Relaxed point defects in Cs2GaAlSe4 (C2/c)

Each is one defect in a periodic cell, named by the atoms that it adds and removes. Nearby atoms may have rearranged, and its site needn't be the most stable one. Unless it was free, the lattice is the bulk crystal's, which may come from another functional.

One Se vacancy (Al8Cs16Ga8Se31, charge +2), relaxed in r2SCAN:
63
Lattice="0 -11.1188 0 -11.1202 0 -0.0118 2.7818 0 -16.708" pbc="T T T"
Se -3.483 -9.059 -15.3
Se 1.937 -3.312 -15.271
Se -6.329 -0.594 -15.274
Se -0.685 -6.213 -15.227
Cs 2.018 -8.965 -15.126
Cs -6.156 -6.374 -15.076
Cs -3.426 -3.531 -15.128
Cs -0.795 -0.6 -15.125
Ga -7.341 -2.399 -14.191
Al -4.814 -10.405 -13.805
Ga -2.083 -7.69 -13.823
Al 0.712 -4.863 -13.809
Se -9.028 -6.282 -12.552
Se -0.783 -3.441 -12.564
Se -6.351 -9.094 -12.547
Se -0.596 -9.101 -12.536
Se -3.472 -6.214 -12.539
Se -6.162 -3.454 -12.517
Se -3.471 -0.786 -12.544
Al -2.133 -10.408 -11.277
Ga -4.862 -7.69 -11.253
Al -7.657 -4.869 -11.27
Ga 0.395 -2.397 -10.88
Cs -8.966 -8.961 -9.957
Cs -0.784 -6.374 -10.016
Cs -3.52 -3.527 -9.954
Cs -6.155 -0.606 -9.966
Se -3.462 -9.062 -9.778
Se -6.259 -6.213 -9.844
Se -8.889 -3.332 -9.803
Se -0.624 -0.591 -9.8
Se 0.69 -7.62 -6.97
Se -4.878 -2.069 -6.97
Se -7.638 -10.428 -6.924
Se -2.061 -4.858 -6.926
Cs -2.082 -10.4 -6.566
Cs -4.879 -7.648 -6.618
Cs -7.636 -4.85 -6.579
Cs 0.691 -2.081 -6.559
Ga -9.044 -8.992 -5.494
Al -0.669 -6.255 -5.496
Ga -3.49 -3.446 -5.49
Al -6.232 -0.698 -5.495
Se -10.416 -10.459 -4.187
Se -4.869 -10.381 -4.18
Se -7.599 -7.613 -4.17
Se -2.136 -7.599 -4.19
Se -4.856 -4.92 -4.181
Se 0.691 -4.824 -4.174
Se -2.044 -2.064 -4.171
Se -7.691 -2.05 -4.19
Ga -0.682 -8.99 -2.884
Al -9.063 -6.26 -2.871
Ga -6.236 -3.444 -2.89
Al -3.501 -0.702 -2.873
Cs -7.648 -10.401 -1.785
Cs -2.091 -4.849 -1.771
Cs -10.422 -2.078 -1.808
Cs -4.851 -7.645 -1.747
Se -2.089 -10.428 -1.456
Se -7.663 -4.857 -1.454
Se -10.425 -7.621 -1.399
Se -4.857 -2.07 -1.4

One Se vacancy (Al8Cs16Ga8Se31, charge -2), relaxed in r2SCAN:
63
Lattice="0 -11.1188 0 -11.1202 0 -0.0118 2.7818 0 -16.708" pbc="T T T"
Se 2.05 -3.666 -15.47
Se -6.024 -0.645 -15.447
Se -3.389 -9.02 -15.342
Se -0.645 -6.34 -15.257
Cs 2.157 -9.125 -14.952
Cs -6.313 -6.156 -14.929
Cs -3.528 -3.416 -14.879
Cs -0.561 -0.793 -14.895
Al -4.791 -10.423 -13.968
Al 0.74 -4.851 -13.889
Ga -2.045 -7.704 -13.819
Ga -8.044 -1.754 -13.797
Se -6.3 -9.114 -12.618
Se -0.607 -3.434 -12.561
Se -9.026 -6.315 -12.538
Se -3.47 -6.25 -12.533
Se -6.365 -3.404 -12.531
Se -3.461 -0.678 -12.537
Se -0.642 -9.114 -12.444
Ga 1.089 -1.762 -11.327
Ga -4.899 -7.7 -11.245
Al -7.693 -4.824 -11.193
Al -2.136 -10.43 -11.099
Cs -3.433 -3.422 -10.204
Cs -6.371 -0.781 -10.177
Cs -9.093 -9.114 -10.122
Cs -0.627 -6.157 -10.145
Se -6.284 -6.304 -9.817
Se -3.552 -9.028 -9.726
Se -9.016 -3.635 -9.611
Se -0.889 -0.665 -9.629
Se 0.681 -7.641 -6.968
Se -4.876 -2.072 -6.984
Se -7.629 -10.427 -6.905
Se -2.092 -4.886 -6.897
Cs 0.653 -2.103 -6.753
Cs -4.89 -7.647 -6.69
Cs -2.112 -10.387 -6.627
Cs -7.607 -4.879 -6.648
Ga -9.063 -9.01 -5.489
Al -0.667 -6.27 -5.494
Ga -3.498 -3.436 -5.491
Al -6.231 -0.721 -5.503
Se -10.416 -10.505 -4.188
Se -4.867 -10.397 -4.184
Se -7.601 -7.624 -4.178
Se -2.138 -7.622 -4.193
Se -4.864 -4.923 -4.188
Se 0.69 -4.824 -4.177
Se -7.708 -2.055 -4.195
Se -2.032 -2.068 -4.169
Ga -0.666 -9.011 -2.891
Al -9.07 -6.273 -2.874
Ga -6.234 -3.433 -2.89
Al -3.505 -0.726 -2.865
Cs -7.615 -10.376 -1.735
Cs -4.845 -7.651 -1.678
Cs -2.135 -4.879 -1.725
Cs -10.385 -2.103 -1.596
Se -2.096 -10.431 -1.475
Se -7.637 -4.885 -1.482
Se -10.42 -7.641 -1.403
Se -4.862 -2.073 -1.386

One Se vacancy (Al8Cs16Ga8Se31, charge +1, atomic moments summing to 0.5 μB), relaxed in r2SCAN:
63
Lattice="0 -11.1188 0 -11.1202 0 -0.0118 2.7818 0 -16.708" pbc="T T T"
Se -3.536 -9.081 -15.317
Se -0.717 -6.245 -15.267
Se 2.001 -3.447 -15.298
Cs 2.052 -8.976 -15.076
Cs -3.536 -3.452 -15.065
Cs -0.725 -0.674 -15.07
Se -6.445 -0.619 -15.136
Cs -6.231 -6.281 -15.022
Ga -2.11 -7.708 -13.864
Al 0.699 -4.889 -13.851
Al -4.876 -10.414 -13.8
Ga -7.736 -2.191 -13.781
Se -0.589 -9.078 -12.597
Se -3.473 -6.215 -12.559
Se -0.744 -3.466 -12.584
Se -6.346 -9.07 -12.501
Se 2.085 -6.298 -12.527
Se -6.203 -3.473 -12.49
Se -3.468 -0.753 -12.539
Al -2.062 -10.408 -11.295
Ga -4.831 -7.696 -11.232
Al -7.642 -4.886 -11.227
Ga 0.756 -2.219 -11.246
Cs -0.733 -6.302 -10.074
Cs -8.982 -8.955 -10.003
Cs -3.456 -3.487 -10.027
Cs -6.201 -0.655 -10.024
Se -0.49 -0.602 -9.936
Se -3.399 -9.068 -9.778
Se -6.229 -6.246 -9.808
Se -8.94 -3.443 -9.764
Se 0.686 -7.62 -6.965
Se -4.866 -2.067 -6.973
Se -7.635 -10.427 -6.895
Se -2.069 -4.86 -6.9
Cs -2.056 -10.412 -6.614
Cs -4.865 -7.66 -6.632
Cs -7.622 -4.852 -6.59
Cs 0.685 -2.092 -6.627
Ga -9.058 -8.993 -5.482
Al -0.668 -6.26 -5.485
Ga -3.49 -3.437 -5.476
Al -6.221 -0.705 -5.49
Se -10.42 -10.484 -4.188
Se -4.868 -10.373 -4.181
Se -7.592 -7.623 -4.169
Se -2.144 -7.609 -4.194
Se -4.855 -4.926 -4.181
Se 0.692 -4.815 -4.176
Se -2.03 -2.06 -4.163
Se -7.703 -2.048 -4.2
Ga -0.67 -8.987 -2.896
Al -9.066 -6.265 -2.882
Ga -6.235 -3.436 -2.903
Al -3.51 -0.709 -2.878
Cs -2.101 -4.848 -1.751
Cs -7.676 -10.414 -1.734
Cs -4.866 -7.657 -1.728
Cs -10.414 -2.091 -1.727
Se -2.09 -10.425 -1.486
Se -7.654 -4.864 -1.483
Se -10.423 -7.619 -1.402
Se -4.868 -2.067 -1.398

One Se vacancy (Al8Cs16Ga8Se31, charge -1, atomic moments summing to 0.6 μB), relaxed in r2SCAN:
63
Lattice="0 -11.1188 0 -11.1202 0 -0.0118 2.7818 0 -16.708" pbc="T T T"
Se -3.477 -9.043 -15.324
Se -0.678 -6.31 -15.272
Se 2.035 -3.541 -15.342
Se -6.269 -0.634 -15.248
Cs 2.117 -9.061 -14.981
Cs -6.3 -6.182 -14.948
Cs -3.549 -3.414 -14.936
Cs -0.613 -0.756 -14.941
Al -4.854 -10.419 -13.887
Al 0.705 -4.871 -13.873
Ga -2.08 -7.708 -13.844
Ga -8.021 -1.924 -13.613
Se -6.323 -9.076 -12.554
Se -0.688 -3.466 -12.573
Se -0.605 -9.085 -12.525
Se -9.03 -6.314 -12.544
Se -3.475 -6.24 -12.544
Se -6.297 -3.433 -12.516
Se -3.466 -0.706 -12.538
Ga 1.044 -1.955 -11.487
Al -2.076 -10.419 -11.196
Ga -4.858 -7.702 -11.225
Al -7.658 -4.856 -11.21
Cs -3.418 -3.427 -10.153
Cs -9.058 -9.052 -10.098
Cs -0.645 -6.185 -10.126
Cs -6.319 -0.748 -10.136
Se -6.254 -6.284 -9.8
Se -0.655 -0.649 -9.836
Se -3.462 -9.05 -9.745
Se -8.996 -3.531 -9.73
Se 0.687 -7.633 -6.961
Se -4.87 -2.072 -6.975
Se -7.632 -10.43 -6.928
Se -2.081 -4.876 -6.923
Cs -2.055 -10.426 -6.672
Cs -4.877 -7.657 -6.674
Cs -7.619 -4.859 -6.655
Cs 0.67 -2.101 -6.732
Ga -9.051 -9.014 -5.49
Al -0.673 -6.259 -5.495
Ga -3.486 -3.446 -5.488
Al -6.234 -0.709 -5.503
Se -10.415 -10.498 -4.187
Se -4.867 -10.394 -4.183
Se -7.6 -7.628 -4.17
Se -2.135 -7.619 -4.194
Se -4.858 -4.922 -4.181
Se 0.692 -4.823 -4.176
Se -7.704 -2.052 -4.196
Se -2.032 -2.066 -4.166
Ga -0.676 -9.013 -2.887
Al -9.06 -6.263 -2.873
Ga -6.241 -3.442 -2.889
Al -3.498 -0.713 -2.864
Cs -7.67 -10.42 -1.686
Cs -4.853 -7.658 -1.693
Cs -2.113 -4.863 -1.71
Cs -10.4 -2.099 -1.619
Se -2.092 -10.433 -1.451
Se -7.646 -4.876 -1.458
Se -10.424 -7.631 -1.408
Se -4.865 -2.071 -1.392

One Cs vacancy (Al8Cs15Ga8Se32, charge -1), relaxed in r2SCAN:
63
Lattice="0 -11.1188 0 -11.1202 0 -0.0118 2.7818 0 -16.708" pbc="T T T"
Se -3.475 -9.047 -15.358
Se 2.078 -3.482 -15.354
Se -0.662 -6.273 -15.273
Se -6.277 -0.659 -15.274
Cs -6.222 -6.249 -14.994
Cs -3.49 -3.462 -14.986
Cs -0.701 -0.724 -14.99
Cs 2.07 -9.022 -14.936
Al -4.857 -10.376 -13.868
Al 0.752 -4.866 -13.864
Ga -2.082 -7.708 -13.84
Ga -7.7 -2.091 -13.845
Se -0.636 -9.123 -12.562
Se -6.309 -9.004 -12.589
Se -8.977 -6.292 -12.59
Se -3.43 -6.199 -12.555
Se -0.737 -3.54 -12.566
Se -3.521 -0.725 -12.555
Se 2.025 -0.62 -12.564
Se -6.208 -3.447 -12.546
Ga -4.844 -7.65 -11.26
Al -7.647 -4.843 -11.255
Ga 0.694 -2.125 -11.253
Al -2.125 -10.431 -11.243
Cs -0.467 -6.489 -10.109
Cs -3.463 -3.473 -10.09
Cs -6.497 -0.465 -10.096
Se -3.471 -9.044 -9.772
Se -6.203 -6.182 -9.833
Se -9.022 -3.49 -9.779
Se -0.771 -0.754 -9.835
Se -4.886 -2.058 -6.967
Se -7.641 -10.429 -6.868
Se 0.695 -7.643 -6.914
Se -2.067 -4.877 -6.899
Cs -2.05 -10.389 -6.654
Cs -4.915 -7.679 -6.702
Cs -7.657 -4.878 -6.666
Cs 0.696 -2.07 -6.69
Ga -9.048 -9.007 -5.457
Al -0.664 -6.273 -5.474
Ga -3.496 -3.441 -5.499
Al -6.237 -0.701 -5.478
Se -10.424 -10.489 -4.155
Se -4.857 -10.386 -4.165
Se -2.145 -7.615 -4.169
Se -4.856 -4.933 -4.189
Se -7.702 -2.068 -4.184
Se -2.034 -2.067 -4.17
Se -7.593 -7.623 -4.131
Se 0.686 -4.819 -4.149
Ga -0.683 -9.005 -2.864
Al -9.066 -6.264 -2.853
Ga -6.231 -3.453 -2.893
Al -3.498 -0.72 -2.861
Cs -7.658 -10.415 -1.718
Cs -4.844 -7.652 -1.694
Cs -2.103 -4.853 -1.712
Cs -10.409 -2.089 -1.702
Se -7.64 -4.871 -1.456
Se -2.095 -10.444 -1.446
Se -10.426 -7.629 -1.384
Se -4.853 -2.092 -1.39

One Ga vacancy (Al8Cs16Ga7Se32, charge -3), loosely relaxed in r2SCAN:
63
Lattice="0 -11.1188 0 -11.1202 0 -0.0118 2.7818 0 -16.708" pbc="T T T"
Se -3.486 -9.047 -15.338
Se -0.695 -6.239 -15.255
Se 2.075 -3.477 -15.319
Se -6.247 -0.679 -15.271
Cs 2.062 -9.029 -15.07
Cs -6.245 -6.265 -15.061
Cs -3.497 -3.445 -15.053
Cs -0.692 -0.697 -15.036
Al -4.845 -10.401 -13.862
Al 0.723 -4.849 -13.852
Ga -2.107 -7.683 -13.841
Ga -7.662 -2.102 -13.845
Se -6.318 -9.056 -12.562
Se -3.5 -6.192 -12.573
Se -6.204 -3.518 -12.557
Se -0.744 -3.476 -12.573
Se -3.464 -0.726 -12.559
Se -0.629 -9.055 -12.531
Se 2.082 -6.302 -12.543
Se 2.082 -0.617 -12.541
Al -2.105 -10.403 -11.232
Ga -4.855 -7.676 -11.249
Al -7.674 -4.859 -11.24
Ga 0.716 -2.104 -11.239
Cs -0.751 -6.221 -10.079
Cs -6.206 -0.769 -10.089
Cs -3.435 -3.491 -10.003
Cs -9.005 -9.043 -9.811
Se -3.467 -9.041 -9.773
Se -6.253 -6.236 -9.828
Se -9.026 -3.485 -9.781
Se -0.717 -0.695 -9.82
Se -7.485 -10.614 -7.096
Se 0.57 -7.493 -7.143
Se -4.781 -2.167 -6.993
Se -2.085 -4.841 -6.868
Cs -1.861 -10.25 -6.527
Cs -5.078 -7.818 -6.512
Cs -7.789 -5.06 -6.529
Cs 0.812 -1.941 -6.513
Al -0.621 -6.302 -5.564
Al -6.197 -0.75 -5.65
Ga -3.468 -3.464 -5.443
Se -4.847 -10.465 -4.217
Se -2.123 -7.587 -4.167
Se -4.854 -4.94 -4.151
Se -7.63 -2.08 -4.231
Se -10.434 -10.526 -4.065
Se 0.67 -4.836 -4.139
Se -2.024 -2.065 -4.127
Se -7.527 -7.56 -4.012
Ga -0.636 -9.053 -2.902
Al -9.01 -6.285 -2.856
Ga -6.241 -3.46 -2.869
Al -3.496 -0.712 -2.838
Cs -7.724 -10.313 -1.944
Cs -4.853 -7.649 -1.783
Cs -2.058 -4.882 -1.785
Cs -10.422 -2.064 -1.791
Se -2.231 -10.359 -1.386
Se -7.745 -4.71 -1.377
Se -4.841 -2.099 -1.361
Se -10.474 -7.575 -1.336

One Ga vacancy (Al8Cs16Ga7Se32, charge -2, atomic moments summing to 0.6 μB), relaxed in r2SCAN:
63
Lattice="0 -11.1188 0 -11.1202 0 -0.0118 2.7818 0 -16.708" pbc="T T T"
Se -3.47 -9.041 -15.325
Se -0.693 -6.243 -15.25
Se 2.09 -3.474 -15.336
Se -6.243 -0.688 -15.248
Cs -3.486 -3.466 -15.056
Cs 2.061 -9.03 -15.024
Cs -6.241 -6.266 -15.026
Cs -0.673 -0.699 -15.039
Al -4.833 -10.398 -13.854
Al 0.733 -4.84 -13.865
Ga -2.1 -7.673 -13.825
Ga -7.67 -2.114 -13.836
Se -6.307 -9.055 -12.555
Se -3.502 -6.196 -12.556
Se -6.206 -3.523 -12.554
Se -0.736 -3.467 -12.588
Se -3.444 -0.729 -12.572
Se -0.636 -9.061 -12.522
Se 2.087 -6.292 -12.55
Se 2.081 -0.627 -12.53
Al -2.108 -10.408 -11.22
Ga -4.849 -7.683 -11.228
Al -7.678 -4.856 -11.231
Ga 0.719 -2.115 -11.228
Cs -0.728 -6.228 -10.064
Cs -6.223 -0.748 -10.055
Cs -3.444 -3.476 -10.009
Se -3.468 -9.053 -9.754
Cs -9.015 -9.032 -9.832
Se -6.255 -6.236 -9.825
Se -9.029 -3.493 -9.765
Se -0.724 -0.709 -9.819
Se 0.588 -7.484 -7.163
Se -7.511 -10.608 -7.108
Se -4.809 -2.159 -7.019
Se -2.09 -4.837 -6.905
Cs -5.121 -7.846 -6.57
Cs -7.805 -5.071 -6.55
Cs 0.832 -1.914 -6.57
Cs -1.821 -10.214 -6.548
Al -6.216 -0.739 -5.677
Al -0.623 -6.293 -5.612
Ga -3.475 -3.463 -5.518
Se -4.861 -10.472 -4.225
Se -2.105 -7.563 -4.171
Se -4.853 -4.954 -4.177
Se -7.625 -2.063 -4.222
Se -2.013 -2.065 -4.171
Se 0.653 -4.85 -4.14
Se -10.156 -10.165 -4.046
Se -7.885 -7.862 -4.003
Ga -6.236 -3.472 -2.9
Al -3.48 -0.715 -2.878
Ga -0.625 -8.928 -2.832
Al -9.135 -6.306 -2.793
Cs -4.914 -7.657 -1.81
Cs -2.107 -4.84 -1.772
Cs -10.421 -2.004 -1.817
Cs -7.518 -10.546 -1.71
Se -2.133 -10.406 -1.449
Se -7.676 -4.83 -1.436
Se -4.816 -2.117 -1.395
Se -10.62 -7.436 -1.229

One Al vacancy (Al7Cs16Ga8Se32, charge -3), loosely relaxed in r2SCAN:
63
Lattice="0 -11.1188 0 -11.1202 0 -0.0118 2.7818 0 -16.708" pbc="T T T"
Se -3.452 -9.065 -15.313
Cs -6.224 -6.248 -15.252
Se 2.06 -3.465 -15.307
Se -0.694 -6.251 -15.231
Se -6.253 -0.692 -15.238
Cs 2.012 -9.085 -15.022
Cs -3.421 -3.406 -15.033
Cs -0.657 -0.685 -15.033
Al -4.841 -10.406 -13.853
Ga -2.106 -7.672 -13.816
Al 0.725 -4.858 -13.844
Ga -7.663 -2.121 -13.826
Se -6.311 -9.046 -12.564
Se -9.025 -6.304 -12.552
Se -0.647 -9.057 -12.485
Se -3.5 -6.19 -12.541
Se -6.198 -3.526 -12.536
Se -0.738 -3.505 -12.528
Se -3.478 -0.729 -12.523
Se 2.082 -0.643 -12.498
Al -2.12 -10.412 -11.203
Ga -4.864 -7.669 -11.237
Al -7.669 -4.866 -11.231
Ga 0.717 -2.133 -11.205
Cs -6.266 -0.725 -10.073
Cs -9.007 -9.023 -10.009
Cs -0.71 -6.263 -10.045
Cs -3.483 -3.478 -10.043
Se -6.275 -6.252 -9.805
Se -0.717 -0.701 -9.797
Se -3.487 -9.049 -9.744
Se -9.017 -3.508 -9.741
Se -7.695 -10.562 -6.997
Se 0.622 -7.693 -7.041
Se -2.216 -4.949 -6.994
Se -4.865 -2.074 -7.019
Cs -2.05 -10.382 -6.57
Cs -4.897 -7.65 -6.571
Cs 0.686 -2.099 -6.568
Cs -7.726 -4.923 -6.391
Ga -9.008 -8.974 -5.48
Al -0.654 -6.228 -5.509
Ga -3.485 -3.452 -5.51
Al -6.229 -0.71 -5.536
Se -7.564 -7.657 -4.294
Se 0.623 -4.771 -4.327
Se 0.669 -10.476 -4.207
Se -4.858 -10.385 -4.239
Se -2.134 -7.646 -4.232
Se -2.036 -2.052 -4.21
Se -7.62 -2.03 -4.158
Se -4.83 -4.858 -4.138
Al -3.491 -0.69 -2.906
Ga -0.632 -8.95 -2.808
Ga -6.193 -3.407 -2.725
Cs -10.251 -2.303 -1.856
Cs -7.824 -10.199 -1.828
Cs -5.016 -7.527 -1.849
Cs -1.884 -5.013 -1.825
Se -2.121 -10.447 -1.507
Se -4.775 -1.966 -1.358
Se -7.456 -4.711 -1.271
Se -10.572 -7.764 -1.202

One Al vacancy (Al7Cs16Ga8Se32, charge -2, atomic moments summing to 0.6 μB), relaxed in r2SCAN:
63
Lattice="0 -11.1188 0 -11.1202 0 -0.0118 2.7818 0 -16.708" pbc="T T T"
Se -3.449 -9.072 -15.317
Se 2.07 -3.469 -15.314
Se -6.244 -0.694 -15.259
Cs -6.236 -6.257 -15.217
Se -0.686 -6.25 -15.248
Cs 2.022 -9.07 -15.012
Cs -3.438 -3.423 -15.039
Cs -0.671 -0.692 -15.026
Al -4.838 -10.413 -13.861
Al 0.727 -4.854 -13.855
Ga -2.103 -7.67 -13.832
Ga -7.655 -2.118 -13.841
Se -6.299 -9.045 -12.571
Se -9.021 -6.291 -12.554
Se -3.5 -6.196 -12.551
Se -0.661 -9.058 -12.487
Se -6.199 -3.513 -12.532
Se -0.73 -3.492 -12.542
Se -3.475 -0.719 -12.514
Se -9.033 -0.647 -12.523
Al -2.12 -10.408 -11.182
Ga -4.854 -7.674 -11.238
Al -7.665 -4.858 -11.23
Ga 0.714 -2.118 -11.211
Cs -9.001 -9.031 -10.057
Cs -0.721 -6.252 -10.082
Cs -6.263 -0.701 -10.064
Cs -3.46 -3.467 -10.037
Se -6.265 -6.249 -9.807
Se -0.708 -0.702 -9.783
Se -3.492 -9.038 -9.726
Se -9.022 -3.496 -9.748
Se 0.483 -7.836 -7.151
Se -2.102 -4.888 -6.952
Se -4.817 -2.018 -6.97
Se -7.654 -10.461 -6.939
Cs -2.1 -10.438 -6.578
Cs -7.486 -4.708 -6.639
Cs -4.987 -7.663 -6.534
Cs 0.682 -2.179 -6.528
Ga -9.142 -8.968 -5.555
Al -0.646 -6.355 -5.583
Ga -3.456 -3.45 -5.479
Al -6.231 -0.684 -5.491
Se -7.947 -7.346 -4.353
Se -10.173 -5.147 -4.393
Se 0.645 -10.47 -4.2
Se -4.877 -10.37 -4.171
Se -2.132 -7.654 -4.23
Se -2.015 -2.067 -4.159
Se -4.833 -4.857 -4.148
Se -7.616 -2.04 -4.149
Ga -0.665 -8.969 -2.77
Al -3.484 -0.691 -2.841
Ga -6.197 -3.428 -2.708
Cs -7.868 -10.138 -1.816
Cs -5.024 -7.495 -1.788
Cs -1.864 -5.029 -1.814
Cs -10.204 -2.345 -1.802
Se -2.132 -10.453 -1.446
Se -7.463 -4.752 -1.284
Se -4.775 -1.997 -1.345
Se -10.595 -7.749 -1.204

One interstitial Se atom (Al8Cs16Ga8Se33, charge -2), loosely relaxed in r2SCAN:
65
Lattice="0 -11.1188 0 -11.1202 0 -0.0118 2.7818 0 -16.708" pbc="T T T"
Se -4.053 -0.982 -16.131
Se -3.437 -8.831 -15.313
Se 1.931 -3.465 -15.254
Se -0.69 -6.234 -15.161
Cs -0.781 -0.658 -15.014
Se -7.13 -0.229 -15.042
Cs 1.765 -8.823 -14.929
Cs -6.223 -6.351 -14.926
Cs -3.328 -3.868 -14.904
Al -4.771 -10.735 -14.324
Al 0.671 -4.834 -13.763
Ga -2.178 -7.613 -13.723
Ga -7.937 -2.023 -13.74
Se -6.223 -9.143 -12.675
Se -6.335 -3.421 -12.562
Se 2.069 -6.269 -12.479
Se -3.536 -0.773 -12.522
Se -0.748 -9.047 -12.379
Se -0.816 -3.566 -12.415
Se -3.511 -6.175 -12.325
Se 1.828 -0.647 -12.307
Ga -4.945 -7.77 -11.252
Al -2.256 -10.456 -11.174
Al -7.703 -4.809 -11.193
Ga 0.552 -2.155 -11.045
Cs -8.932 -8.967 -10.153
Cs -6.281 -0.668 -10.201
Cs -0.728 -6.309 -10.055
Cs -3.55 -3.445 -10.088
Se -6.315 -6.238 -9.801
Se -3.578 -9.091 -9.67
Se -9.085 -3.541 -9.655
Se -0.909 -0.746 -9.668
Se 0.744 -7.64 -7.02
Se -1.978 -4.867 -6.977
Se -4.821 -2.06 -7.018
Se -7.563 -10.45 -6.943
Cs -4.847 -7.659 -6.692
Cs -7.547 -4.79 -6.662
Cs 0.794 -2.035 -6.657
Cs -2.034 -10.354 -6.628
Ga -8.99 -9.004 -5.552
Ga -3.385 -3.427 -5.555
Al -0.579 -6.243 -5.544
Al -6.147 -0.715 -5.51
Se -7.528 -7.556 -4.319
Se -4.747 -4.964 -4.317
Se -10.324 -4.788 -4.26
Se -1.864 -2.04 -4.333
Se -10.355 -10.473 -4.238
Se -4.771 -10.41 -4.198
Se -2.051 -7.583 -4.237
Se -7.578 -2.053 -4.165
Al -3.338 -0.762 -2.96
Ga -0.602 -8.988 -2.925
Al -8.973 -6.247 -2.948
Ga -6.06 -3.477 -2.946
Cs -7.684 -10.088 -1.905
Cs -1.892 -4.794 -1.783
Cs -4.706 -7.649 -1.692
Se -4.466 -2.323 -1.56
Se -1.989 -10.438 -1.532
Se -10.355 -7.576 -1.459
Se -7.474 -4.968 -1.546
Cs -9.882 -2.13 -1.283

One interstitial Se atom (Al8Cs16Ga8Se33, charge -1, atomic moments summing to 0.6 μB), loosely relaxed in r2SCAN:
65
Lattice="0 -11.1188 0 -11.1202 0 -0.0118 2.7818 0 -16.708" pbc="T T T"
Se -4.393 -1.025 -16.053
Se -3.393 -8.895 -15.322
Se 1.964 -3.513 -15.268
Se -0.637 -6.294 -15.176
Se -6.976 -0.381 -15.083
Cs 1.866 -8.911 -14.951
Cs -6.238 -6.306 -14.965
Cs -0.832 -0.689 -14.991
Cs -3.266 -3.904 -14.944
Al -4.734 -10.598 -14.146
Al 0.7 -4.876 -13.77
Ga -2.118 -7.65 -13.739
Ga -7.888 -2.136 -13.736
Se -6.205 -9.138 -12.696
Se -6.276 -3.481 -12.556
Se -9.036 -6.317 -12.494
Se -3.496 -0.786 -12.517
Se -0.692 -9.073 -12.402
Se -3.486 -6.203 -12.388
Se -0.786 -3.573 -12.447
Se 1.885 -0.667 -12.397
Ga -4.901 -7.767 -11.259
Al -2.201 -10.458 -11.176
Al -7.685 -4.851 -11.206
Ga 0.604 -2.166 -11.096
Cs -6.269 -0.698 -10.189
Cs -8.951 -9.011 -10.123
Cs -0.719 -6.31 -10.053
Cs -3.516 -3.467 -10.077
Se -6.296 -6.284 -9.824
Se -3.555 -9.104 -9.696
Se -9.044 -3.532 -9.691
Se -0.843 -0.753 -9.708
Se 0.739 -7.606 -7.016
Se -4.806 -2.04 -6.998
Se -7.562 -10.416 -6.937
Se -2 -4.84 -6.939
Cs -4.822 -7.626 -6.675
Cs -7.543 -4.775 -6.659
Cs -2.034 -10.368 -6.631
Cs 0.764 -2.048 -6.648
Ga -8.993 -8.967 -5.547
Al -0.591 -6.229 -5.524
Ga -3.403 -3.405 -5.512
Al -6.149 -0.685 -5.511
Se -7.533 -7.517 -4.307
Se -10.361 -10.451 -4.242
Se -4.768 -10.372 -4.207
Se -2.068 -7.567 -4.22
Se -4.77 -4.913 -4.241
Se -10.357 -4.769 -4.229
Se -7.604 -2.019 -4.185
Se -1.901 -2.032 -4.24
Ga -0.606 -8.967 -2.922
Al -8.993 -6.225 -2.934
Ga -6.119 -3.424 -2.916
Al -3.376 -0.71 -2.917
Cs -7.647 -10.099 -1.973
Cs -1.988 -4.785 -1.76
Cs -4.733 -7.632 -1.721
Se -1.996 -10.409 -1.504
Se -7.536 -4.899 -1.523
Se -4.624 -2.165 -1.47
Cs -10.125 -2.078 -1.523
Se -10.355 -7.578 -1.446

One interstitial Cs atom (Al8Cs17Ga8Se32, charge +1), loosely relaxed in r2SCAN:
65
Lattice="0 -11.1188 0 -11.1202 0 -0.0118 2.7818 0 -16.708" pbc="T T T"
Cs -3.513 -6.256 -16.347
Se -3.206 -9.371 -15.253
Se 2.004 -3.43 -15.259
Se -0.41 -6.472 -15.181
Se -6.31 -0.623 -15.205
Cs 2.125 -9.158 -14.99
Cs -6.772 -6.06 -14.923
Cs -3.674 -2.979 -14.914
Cs -0.57 -0.785 -14.947
Al -4.824 -10.42 -13.782
Al 0.715 -4.848 -13.76
Ga -7.701 -2.083 -13.774
Ga -1.917 -7.854 -13.726
Se -3.423 -6.25 -12.728
Se -6.278 -8.968 -12.611
Se -6.23 -3.49 -12.501
Se -0.796 -3.5 -12.526
Se -0.516 -9.172 -12.369
Se 2.04 -6.271 -12.39
Se -3.534 -0.718 -12.365
Se 2.066 -0.633 -12.436
Ga -4.802 -7.627 -11.286
Ga 0.678 -2.141 -11.18
Al -2.098 -10.426 -11.112
Al -7.672 -4.828 -11.147
Cs -3.483 -3.512 -10.064
Cs -8.921 -8.972 -10.026
Cs -0.738 -6.278 -10.049
Cs -6.286 -0.695 -10.046
Se -6.172 -6.201 -9.823
Se -3.447 -8.96 -9.744
Se -9.036 -3.473 -9.697
Se -0.732 -0.75 -9.732
Se 0.764 -7.605 -7.001
Se -4.895 -2.139 -7.006
Se -7.579 -10.34 -6.935
Se -2.159 -4.919 -6.942
Cs -2.058 -10.425 -6.654
Cs -4.885 -7.637 -6.657
Cs 0.668 -2.091 -6.659
Cs -7.629 -4.849 -6.631
Al -0.661 -6.262 -5.589
Al -6.226 -0.711 -5.586
Ga -8.99 -8.944 -5.485
Ga -3.542 -3.5 -5.487
Se -4.819 -10.457 -4.26
Se -2.065 -7.66 -4.282
Se 0.62 -4.791 -4.269
Se -7.726 -1.983 -4.284
Se -10.353 -10.468 -4.23
Se -2.048 -2.126 -4.209
Se -7.583 -7.561 -4.084
Se -4.912 -4.936 -4.104
Ga -0.616 -9.019 -2.927
Al -9.154 -6.189 -2.928
Ga -6.301 -3.353 -2.948
Al -3.485 -0.774 -2.904
Cs -4.464 -8.029 -2.002
Cs -10.545 -1.956 -1.755
Cs -7.637 -10.439 -1.744
Cs -2.069 -4.865 -1.744
Se -8.056 -4.461 -1.61
Se -2.027 -10.498 -1.511
Se -10.428 -7.601 -1.416
Se -4.883 -2.074 -1.403
